Relaxed structures: I41md TaP(001) on Pm-3m BaSnO3(110)

9 cells of TaP(001) on 4 of BaSnO3(110), with [3-10] along [1-12]; the film is strained by +1.5% and −4.3% in the plane and +1.6% along its normal. The learned potential PET-MAD placed the film on the substrate, for up to three pairs of terminations. DFT then relaxed up to 6 Å on each side of the interface, with the rest of the substrate held and the rest of the film rigid, and the same atoms of each slab alone.

The interface (28 Ba, 84 O, 45 P, 28 Sn and 45 Ta atoms), relaxed in r2SCAN+rVV10:
230
Lattice="8.2465 5.8312 0 -8.2465 5.8312 0 0 0 48" pbc="T T F"
O -6.184 4.471 6.862
O -2.061 4.471 6.862
O 2.063 4.471 6.862
O 6.186 4.47 6.862
Ba -4.122 5.684 7.87
Ba 0.001 5.684 7.87
Ba 4.124 5.684 7.87
Ba 0.001 11.515 7.87
O 0.001 2.621 8.014
O -4.122 8.452 8.014
O 0.001 8.452 8.014
O 4.124 8.452 8.014
Sn -2.06 2.974 8.111
Sn 2.063 2.974 8.111
Sn -2.06 8.805 8.111
Sn 2.063 8.805 8.111
O -6.185 7.136 9.31
O -2.061 7.136 9.31
O 2.062 7.136 9.31
O 6.185 7.136 9.31
O -2.065 4.23 9.682
O 2.058 4.23 9.682
O -2.065 10.061 9.682
O 2.058 10.061 9.682
O -0.001 0.017 10.941
Sn -6.185 5.826 10.945
O -4.124 5.848 10.941
Sn -2.062 5.826 10.945
O -0.001 5.848 10.941
Sn 2.061 5.826 10.945
O 4.123 5.848 10.941
Sn 6.184 5.826 10.945
Ba -0.002 2.889 10.992
Ba -4.126 8.72 10.992
Ba -0.003 8.72 10.992
Ba 4.121 8.72 10.992
O -2.062 1.458 12.414
O 2.062 1.458 12.414
O -6.185 4.373 12.414
O -2.062 4.373 12.414
O 2.062 4.373 12.414
O 6.185 4.373 12.414
O -2.062 7.289 12.414
O 2.062 7.289 12.414
Ba 0 0 13.872
O -4.123 2.916 13.872
Sn -2.062 2.916 13.872
O 0 2.916 13.872
Sn 2.062 2.916 13.872
O 4.123 2.916 13.872
Ba -4.123 5.831 13.872
Ba 0 5.831 13.872
Ba 4.123 5.831 13.872
Sn -2.062 8.747 13.872
O 0 8.747 13.872
Sn 2.062 8.747 13.872
O -2.062 1.458 15.33
O 2.062 1.458 15.33
O -6.185 4.373 15.33
O -2.062 4.373 15.33
O 2.062 4.373 15.33
O 6.185 4.373 15.33
O -2.062 7.289 15.33
O 2.062 7.289 15.33
O 0 0 16.788
Ba -4.123 2.916 16.788
Ba 0 2.916 16.788
Ba 4.123 2.916 16.788
Sn -6.185 5.831 16.788
O -4.123 5.831 16.788
Sn -2.062 5.831 16.788
O 0 5.831 16.788
Sn 2.062 5.831 16.788
O 4.123 5.831 16.788
Sn 6.185 5.831 16.788
Ba 0 8.747 16.788
O -2.062 1.458 18.245
O 2.062 1.458 18.245
O -6.185 4.373 18.245
O -2.062 4.373 18.245
O 2.062 4.373 18.245
O 6.185 4.373 18.245
O -2.062 7.289 18.245
O 2.062 7.289 18.245
Ba 0 0 19.703
O -4.123 2.916 19.703
Sn -2.062 2.916 19.703
O 0 2.916 19.703
Sn 2.062 2.916 19.703
O 4.123 2.916 19.703
Ba -4.123 5.831 19.703
Ba 0 5.831 19.703
Ba 4.123 5.831 19.703
Sn -2.062 8.747 19.703
O 0 8.747 19.703
Sn 2.062 8.747 19.703
O -2.062 1.458 21.161
O 2.062 1.458 21.161
O -6.185 4.373 21.161
O -2.062 4.373 21.161
O 2.062 4.373 21.161
O 6.185 4.373 21.161
O -2.062 7.289 21.161
O 2.062 7.289 21.161
Ba 4.112 8.753 22.493
Ba 0.02 2.917 22.551
Ba 4.101 2.924 22.565
Sn -6.164 5.826 22.627
O -4.108 5.788 22.581
Sn -2.074 5.843 22.613
O -0.027 5.797 22.635
Sn 2.035 5.84 22.632
Sn 6.198 5.83 22.632
Ba -0.008 8.755 22.576
O 0.023 11.593 22.648
O 4.12 5.893 22.669
O -1.901 1.496 24.031
O -6.07 7.313 24.03
O -2.068 4.389 24.141
O 2.103 4.361 24.077
O -2.109 7.336 24.145
O 1.861 7.302 24.136
O -6.101 4.34 24.208
O 6.145 4.362 24.158
Ba 0.09 0.315 25.431
Ba 4.034 5.842 25.424
Ba -4.11 5.96 25.393
Sn -2.576 2.871 25.546
Ba -0.216 5.742 25.462
Sn 2.17 8.722 25.733
Sn 2.031 3.087 25.79
Sn -1.964 8.875 25.767
O 4.172 3.301 26.432
O -0.868 3.162 26.691
O 0.561 9.809 26.675
O 1.897 5.137 26.834
O 6.185 5.736 26.835
O -5.995 6.343 26.96
O -3.94 3.89 27.346
O -2.242 6.14 27.324
Ta -0.415 2.918 28.606
Ta 4.153 3.513 28.551
Ta 1.505 5.693 28.598
Ta 6.007 6.303 28.6
Ta 0.495 9.995 28.586
Ta -3.111 4.986 28.718
Ta -5.931 6.946 28.698
Ta -1.309 7.494 28.666
Ta 3.343 8.232 28.652
P 0.036 0.656 29.595
P 1.885 3.416 29.586
P -0.747 5.221 29.619
P 3.762 5.891 29.563
P 0.993 7.874 29.599
P -1.811 9.799 29.555
P -2.639 2.692 29.669
P -5.496 4.644 29.651
P -3.632 7.252 29.669
Ta -1.292 1.708 31.51
Ta 3.275 2.388 31.519
Ta -4.045 3.683 31.508
Ta 0.549 4.318 31.509
Ta 5.111 4.954 31.472
Ta -6.811 5.601 31.513
Ta -2.206 6.249 31.505
Ta 2.389 6.918 31.49
Ta -0.399 8.834 31.488
P 0.993 2.045 32.476
P -1.75 3.987 32.489
P 2.828 4.654 32.482
P 7.396 5.272 32.476
P -4.511 5.945 32.486
P 0.092 6.585 32.478
P 4.665 7.22 32.476
P -2.677 8.527 32.483
P 1.898 9.168 32.485
Ta 0.077 0.751 34.414
Ta -2.671 2.695 34.414
Ta 1.91 3.342 34.414
Ta -5.42 4.638 34.414
Ta -0.839 5.286 34.414
Ta 3.743 5.934 34.414
Ta -3.588 7.23 34.414
Ta 0.994 7.878 34.414
Ta -1.755 9.822 34.414
P -0.379 3.019 35.382
P 4.202 3.667 35.382
P -3.128 4.963 35.382
P 1.453 5.611 35.382
P 6.035 6.259 35.382
P -5.877 6.907 35.382
P -1.296 7.554 35.382
P 3.286 8.202 35.382
P 0.537 10.146 35.382
Ta 0.992 2.043 37.248
Ta -1.757 3.987 37.248
Ta 2.825 4.635 37.248
Ta 7.406 5.282 37.248
Ta -4.505 5.93 37.248
Ta 0.076 6.578 37.248
Ta 4.657 7.226 37.248
Ta -2.673 8.522 37.248
Ta 1.909 9.17 37.248
P -1.298 1.719 38.25
P 3.284 2.367 38.25
P -4.046 3.663 38.25
P 0.535 4.311 38.25
P 5.116 4.959 38.25
P -6.795 5.607 38.25
P -2.214 6.255 38.25
P 2.367 6.903 38.25
P -0.381 8.846 38.25
Ta -0.382 3.016 40.212
Ta 4.2 3.664 40.212
Ta -3.13 4.96 40.212
Ta 1.451 5.608 40.212
Ta 6.032 6.255 40.212
Ta -5.879 6.903 40.212
Ta -1.298 7.551 40.212
Ta 3.283 8.199 40.212
Ta 0.535 10.143 40.212
P 0.075 0.75 41.159
P -2.674 2.694 41.159
P 1.907 3.342 41.159
P -5.423 4.638 41.159
P -0.842 5.285 41.159
P 3.74 5.933 41.159
P -3.59 7.229 41.159
P 0.991 7.877 41.159
P -1.758 9.821 41.159

The strained slab of I41md TaP(001) alone (45 P and 45 Ta atoms), relaxed in r2SCAN+rVV10:
90
Lattice="8.2465 5.8312 0 -8.2465 5.8312 0 0 0 25.6" pbc="T T F"
Ta -0.349 3.01 6.561
Ta 4.232 3.658 6.561
Ta -3.098 4.954 6.561
Ta 1.483 5.601 6.561
Ta 6.065 6.249 6.561
Ta -5.847 6.897 6.561
Ta -1.265 7.545 6.561
Ta 3.316 8.193 6.561
Ta 0.567 10.137 6.561
P 0.109 0.742 7.419
P -2.64 2.686 7.419
P 1.942 3.334 7.419
P -5.389 4.63 7.419
P -0.807 5.277 7.419
P 3.774 5.925 7.419
P -3.556 7.221 7.419
P 1.025 7.869 7.419
P -1.723 9.813 7.419
Ta -1.266 1.714 9.308
Ta 3.316 2.362 9.308
Ta -4.015 3.658 9.308
Ta 0.567 4.306 9.309
Ta 5.148 4.953 9.308
Ta -6.763 5.601 9.308
Ta -2.182 6.249 9.308
Ta 2.399 6.897 9.308
Ta -0.349 8.841 9.308
P 1.025 2.038 10.29
P -1.724 3.982 10.29
P 2.858 4.63 10.29
P 7.439 5.277 10.29
P -4.473 5.925 10.29
P 0.109 6.573 10.29
P 4.69 7.221 10.29
P -2.64 8.517 10.29
P 1.941 9.165 10.29
Ta 0.109 0.742 12.207
Ta -2.64 2.686 12.207
Ta 1.941 3.334 12.207
Ta -5.389 4.63 12.207
Ta -0.808 5.277 12.207
Ta 3.774 5.925 12.207
Ta -3.557 7.221 12.207
Ta 1.025 7.869 12.207
Ta -1.724 9.813 12.207
P -0.348 3.01 13.174
P 4.233 3.658 13.174
P -3.097 4.954 13.174
P 1.484 5.602 13.174
P 6.066 6.25 13.174
P -5.846 6.898 13.174
P -1.264 7.546 13.174
P 3.317 8.194 13.174
P 0.568 10.137 13.174
Ta 1.023 2.034 15.04
Ta -1.725 3.978 15.04
Ta 2.856 4.626 15.04
Ta 7.437 5.274 15.04
Ta -4.474 5.922 15.04
Ta 0.107 6.57 15.04
Ta 4.689 7.218 15.04
Ta -2.642 8.514 15.04
Ta 1.94 9.161 15.04
P -1.266 1.711 16.042
P 3.315 2.359 16.042
P -4.015 3.655 16.042
P 0.566 4.302 16.042
P 5.148 4.95 16.042
P -6.764 5.598 16.042
P -2.183 6.246 16.042
P 2.399 6.894 16.042
P -0.35 8.838 16.042
Ta -0.35 3.007 18.005
Ta 4.231 3.655 18.005
Ta -3.099 4.951 18.005
Ta 1.482 5.599 18.005
Ta 6.064 6.247 18.005
Ta -5.848 6.895 18.005
Ta -1.267 7.543 18.005
Ta 3.315 8.191 18.005
Ta 0.566 10.134 18.005
P 0.106 0.741 18.952
P -2.643 2.685 18.952
P 1.939 3.333 18.952
P -5.392 4.629 18.952
P -0.81 5.277 18.952
P 3.771 5.925 18.952
P -3.559 7.221 18.952
P 1.022 7.868 18.952
P -1.727 9.812 18.952
